Relaxed surfaces of CoTa2O2H4F12 (P-1)

Miller indices refer to the conventional cell with roughly a = 5.2 Å, b = 5.6 Å, c = 9.2 Å, alpha = 90.1°, beta = 73.7°, gamma = 90.0°. A slab's termination, or an adsorbate's site, needn't be the most stable one. Unless it was free, the lattice is the bulk crystal's, which may come from another functional.

A (010) slab (2 Co, 24 F, 8 H, 4 O and 4 Ta atoms, net moment 6 μB), relaxed in r2SCAN+rVV10:
42
Lattice="5.0156 0 0 -2.3912 8.4122 0 0 0 26.1101" pbc="T T F"
F 3.241 1.709 7.473
H 1.452 8.38 7.875
F 0.972 3.108 8.003
O 1.908 7.743 8.448
H 1.382 6.931 8.513
F 3.335 4.208 8.787
Ta 2.464 2.582 8.974
F 1.593 0.812 9.249
F 0.82 5.524 9.698
F 4.002 1.808 9.936
Co 4.985 0.023 10.211
F -1.443 6.643 10.529
F 1.721 2.96 10.676
F 0.965 7.641 11.166
Ta 0.11 5.844 11.425
F -0.754 4.225 11.623
H 1.169 1.535 11.926
O 0.677 0.7 11.956
F 1.662 5.369 12.335
H 1.114 0.097 12.578
F -0.561 6.706 12.986
F 3.127 1.813 13.125
H 3.844 0.01 13.532
F 0.904 3.15 13.775
H 1.397 6.984 14.184
O 1.889 7.82 14.154
F 3.321 4.294 14.488
Ta 2.456 2.675 14.685
F 1.601 0.879 14.944
F 0.845 5.56 15.434
F 4.009 1.876 15.581
Co 4.988 0.084 15.899
F -1.436 6.711 16.175
F 1.746 2.995 16.412
F 0.973 7.707 16.862
Ta 0.102 5.938 17.136
F -0.769 4.312 17.324
H 1.184 1.588 17.597
O 0.658 0.777 17.662
F 1.594 5.412 18.107
H 1.114 0.14 18.235
F -0.675 6.811 18.637

A (01-1) slab (3 Co, 36 F, 12 H, 6 O and 6 Ta atoms, net moment 9 μB), relaxed in r2SCAN+rVV10:
63
Lattice="5.0156 0 0 -2.3718 10.1198 0 0 0 28.9097" pbc="T T F"
H 1.357 6.716 7.526
F 0.794 4.888 7.648
H 1.47 8.27 7.806
O 1.918 7.412 7.9
F 0.846 9.908 8.416
F 4.283 2.727 8.471
F 3.575 5.318 8.986
Ta 0.121 4.157 9.265
F -0.758 8.142 9.393
F 0.923 0.579 9.656
F 1.683 3.235 9.681
Co 2.614 6.982 9.745
F 0.986 5.773 10.07
Ta 0.087 9.785 10.154
F 1.631 8.61 10.512
F 3.326 1.117 10.907
F -0.536 3.958 11.038
O 3.317 6.552 11.567
H -1.268 5.705 11.757
F -0.641 9.128 11.777
H -1.211 7.261 12.015
H 1.389 3.55 12.196
F 0.849 1.675 12.389
H 1.472 5.101 12.481
O 1.905 4.245 12.632
F 0.754 6.785 13.143
F 1.891 9.654 13.25
F 3.585 2.154 13.696
Ta 0.118 0.985 13.989
F -0.781 5 14.114
F -1.465 7.54 14.415
F 1.66 0.073 14.495
Co 2.605 3.806 14.455
F 0.976 2.613 14.796
Ta 0.077 6.628 14.921
F 1.625 5.459 15.213
F 0.947 8.078 15.66
F 4.456 0.828 15.766
O 3.304 3.368 16.278
H 3.738 2.512 16.428
F -0.654 5.938 16.521
H 3.821 4.063 16.713
H 1.406 0.352 16.894
F -1.537 8.604 17.132
H 1.462 1.908 17.152
O 1.893 1.061 17.343
F 0.731 3.655 17.872
F 1.884 6.496 18.003
F 1.207 9.122 18.398
F 4.223 1.84 18.84
Ta 2.751 7.947 18.755
Co 2.595 0.631 19.165
F 3.527 4.377 19.228
F -0.728 7.033 19.253
F -1.42 9.591 19.517
Ta 0.073 3.456 19.645
F 1.635 2.295 19.924
F 0.926 4.886 20.439
F 1.992 7.825 20.494
O 3.292 0.201 21.01
H 1.368 9.463 21.104
F -0.599 2.725 21.262
H 3.853 0.897 21.384

A (011) slab (3 Co, 36 F, 12 H, 6 O and 6 Ta atoms, net moment 9 μB), relaxed in r2SCAN+rVV10:
63
Lattice="5.0156 0 0 2.605 10.179 0 0 0 31.3101" pbc="T T F"
F 5.973 7.738 7.451
F 3.332 9.072 7.491
F 3.242 6.257 7.764
Ta 2.465 7.814 8.527
H 3.857 5.029 9.038
F 6.61 6.488 9.742
F 4.006 7.706 9.764
F 6.762 9.071 9.751
O 4.296 4.814 9.877
H 3.764 4.167 10.362
Co 4.981 6.363 10.964
H 6.179 8.566 11.522
O 5.688 7.905 12.038
F 3.333 0.765 12.114
F 0.693 2.111 12.125
F 3.211 3.668 12.179
F 5.956 5.059 12.238
F 3.349 6.243 12.206
F 3.13 9.474 12.399
H 6.155 7.749 12.873
Ta 4.841 0.88 13.199
Ta 2.495 4.901 13.423
H 3.867 8.216 13.708
F 1.825 6.488 14.24
F 1.373 0.732 14.396
F 4.097 2.119 14.417
F 4.044 5.02 14.449
F 6.574 9.718 14.4
F 1.627 3.664 14.487
O 4.262 8.066 14.581
H 3.764 7.375 15.044
Co 4.957 9.592 15.655
H 3.546 1.63 16.266
O 3.047 0.939 16.729
F 5.682 5.341 16.823
F 3.265 3.985 16.862
F 3.213 6.886 16.893
F 5.937 8.273 16.914
F 3.34 9.466 16.91
F 5.484 2.517 17.07
H 3.443 0.789 17.602
Ta 4.815 4.104 17.887
Ta 2.468 8.126 18.111
H 1.155 1.256 18.437
F 6.785 9.71 18.911
F 3.961 2.762 19.104
F 1.354 3.947 19.072
F 4.099 5.338 19.131
F 6.617 6.894 19.186
F 3.977 8.24 19.196
O 1.621 1.101 19.273
H 1.131 0.44 19.788
Co 2.329 2.642 20.346
H 3.546 4.838 20.948
O 3.014 4.191 21.433
F 3.304 1.299 21.546
F 0.7 2.517 21.568
F 3.153 10.113 21.559
H 3.452 3.976 22.272
Ta 4.845 1.191 22.783
F 4.068 2.748 23.546
F 6.583 10.112 23.819
F 1.337 1.267 23.859

A (01-2) slab (4 Co, 48 F, 16 H, 8 O and 8 Ta atoms, net moment 12 μB), relaxed in r2SCAN+rVV10:
84
Lattice="5.0156 0 0 -2.3523 14.0905 0 0 0 30.3944" pbc="T T F"
F 0.844 8.255 7.45
F -0.706 5.954 7.518
H 1.396 10.047 7.932
O 1.952 10.571 8.527
Ta 0.155 7.044 8.734
H 1.509 11.414 8.721
F 1.68 5.983 8.827
F 3.61 8.235 8.846
F 0.882 12.752 9.843
F 1.031 8.287 10.027
Co 2.65 9.55 10.12
F -0.721 10.759 10.174
F -0.527 6.277 10.339
F 0.843 3.689 10.838
F 4.283 1.403 10.908
H 1.381 5.513 11.319
F -1.416 13.082 11.273
F 1.666 10.829 11.383
Ta 0.122 12.058 11.44
H -1.247 7.678 11.603
O 3.346 8.545 11.701
O 1.913 6.02 11.954
Ta 0.128 2.497 12.117
H 1.485 6.878 12.109
F 1.675 1.468 12.244
F 3.592 3.695 12.236
H -1.175 9.066 12.354
F 0.988 13.17 12.638
F -0.606 10.895 12.75
F 0.772 8.232 13.284
F 0.992 3.749 13.425
Co 2.619 4.99 13.519
F -0.766 6.226 13.594
F 4.473 1.733 13.732
F -1.495 13.193 14.216
F 1.922 10.885 14.308
H 1.41 0.936 14.65
F 3.561 8.514 14.729
F 1.638 6.289 14.79
H 3.752 3.104 14.95
Ta 0.089 7.488 14.904
O 3.322 3.964 15.082
O 1.908 1.44 15.312
H 1.478 2.299 15.445
Ta 2.788 12.006 15.49
F 1.239 13.205 15.604
H 3.82 4.468 15.745
F -0.684 10.981 15.666
F 0.955 8.609 16.086
F -0.644 6.301 16.179
F 0.756 3.67 16.662
F -1.373 13.268 16.801
Co 2.61 0.413 16.875
F 4.237 1.654 16.969
F 2.105 11.262 17.111
F 3.483 8.599 17.644
F 1.889 6.324 17.756
H -0.963 10.428 18.04
F 1.637 1.709 18.158
F 3.554 3.936 18.15
Ta 0.086 2.907 18.277
H 1.392 12.616 18.285
O 0.964 13.474 18.441
O -0.469 10.949 18.693
H -0.892 11.816 18.791
Ta 2.755 7.436 18.955
F 1.211 8.665 19.011
F -0.723 6.412 19.121
H 1.496 13.981 19.075
F 0.946 4.001 19.487
F 4.386 1.715 19.556
F -1.611 13.217 20.056
F -1.417 8.735 20.221
Co 0.227 9.944 20.275
F 1.846 11.207 20.367
F 1.995 6.742 20.552
F -0.733 11.259 21.548
F 1.197 13.511 21.567
H 1.368 8.08 21.673
Ta 2.722 12.451 21.661
O 0.925 8.923 21.868
H 1.481 9.448 22.462
F 2.033 11.239 22.945
F -1.433 13.54 22.877
